Relaxed point defects in Ti6O11 (P-1)

Each is one defect in a periodic cell, named by the atoms that it adds and removes. Nearby atoms may have rearranged, and its site needn't be the most stable one. Unless it was free, the lattice is the bulk crystal's, which may come from another functional.

One O vacancy (O65Ti36, net moment 2 μB), relaxed in r2SCAN+U:
101
Lattice="7.8798 6.7544 0.0162 1.061 -13.5381 0.0141 2.6219 -19.7536 -9.5311" pbc="T T T"
O 4.76 -26.763 -9.201
O 7.023 -20.026 -9.223
O 9.331 -13.235 -9.178
Ti 6.707 -27.896 -8.925
Ti 7.782 -24.526 -8.877
O 4.948 -21.994 -8.881
Ti 3.395 -21.087 -8.936
Ti 8.979 -21.11 -8.866
Ti 10.056 -17.765 -8.88
Ti 4.451 -17.723 -8.88
O 7.236 -15.202 -8.877
O 10.546 -22.004 -8.835
O 5.321 -29.26 -8.501
O 7.594 -22.512 -8.517
O 9.889 -15.736 -8.507
O 5.862 -24.581 -8.166
O 2.516 -17.794 -8.162
O 8.125 -17.807 -8.133
O 3.244 -25.1 -7.481
O 7.793 -11.548 -7.476
Ti 6.115 -22.835 -7.259
O 5.392 -18.272 -7.333
Ti 4.786 -26.219 -7.196
O 3.26 -20.382 -7.184
O 8.858 -20.409 -7.183
Ti 7.056 -19.431 -7.223
Ti 2.691 -16.044 -7.2
Ti 8.424 -16.003 -7.239
O 5.501 -13.597 -7.238
Ti 9.362 -12.637 -7.171
O 5.921 -20.919 -6.652
O 2.764 -14.166 -6.691
O 8.375 -14.114 -6.704
O 4.359 -22.893 -6.255
O 6.691 -15.985 -6.306
O 8.958 -9.337 -6.245
O 3.876 -16.615 -5.826
O 9.455 -16.465 -5.819
O 6.101 -9.693 -5.845
Ti 4.304 -21.218 -5.677
Ti 5.694 -17.313 -5.679
Ti 6.614 -14.075 -5.598
Ti 7.813 -10.774 -5.569
Ti 8.874 -7.42 -5.568
Ti 3.2 -24.433 -5.545
O 3.913 -11.902 -5.501
O 7.054 -18.629 -5.365
O 9.573 -11.909 -5.438
O 6.624 -12.203 -4.932
O 8.818 -5.483 -4.934
O 2.782 -20.886 -4.527
O 4.934 -14.227 -4.457
O 7.148 -7.426 -4.465
O 4.317 -7.762 -4.083
O 2.081 -14.626 -3.999
O 7.704 -14.609 -4.02
Ti 5.011 -12.391 -3.981
Ti 7.215 -5.629 -3.97
Ti 3.805 -15.765 -3.943
Ti 6.059 -8.955 -3.933
Ti 8.372 -2.208 -3.917
O 5.495 -16.942 -3.78
Ti 2.426 -19.162 -3.747
O 2.206 -10.004 -3.702
O 7.788 -9.998 -3.675
O 2.654 -17.319 -3.305
O 4.943 -10.484 -3.302
O 7.213 -3.708 -3.29
O 3.308 -12.38 -2.832
O 8.803 -12.393 -2.773
O 5.584 -5.641 -2.78
O 2.765 -6.084 -2.359
Ti 2.25 -13.822 -2.343
O 6.098 -12.902 -2.279
Ti 3.321 -10.471 -2.327
Ti 8.859 -10.388 -2.256
Ti 4.494 -7.114 -2.332
O 8.382 -6.13 -2.275
Ti 5.58 -3.761 -2.322
Ti 6.68 -0.45 -2.3
O 3.778 -14.989 -2.042
O 6.053 -8.214 -2.027
O 8.345 -1.405 -2.034
O 3.471 -8.689 -1.39
O 5.732 -1.952 -1.417
O 9.081 -8.675 -1.339
O 1.762 -10.775 -1.013
O 4.025 -4.008 -1.031
O 6.295 2.785 -1.009
O 1.051 -4.508 -0.668
Ti 3.807 -2.002 -0.668
O 4.398 -11.269 -0.623
Ti 1.536 -8.769 -0.631
Ti 7.151 -8.746 -0.631
Ti 2.628 -5.374 -0.604
Ti 8.24 -5.374 -0.579
O 6.655 -4.504 -0.648
Ti 4.894 1.381 -0.583
O 4.557 -6.495 -0.341
O 1.259 0.277 -0.331
O 6.83 0.253 -0.315
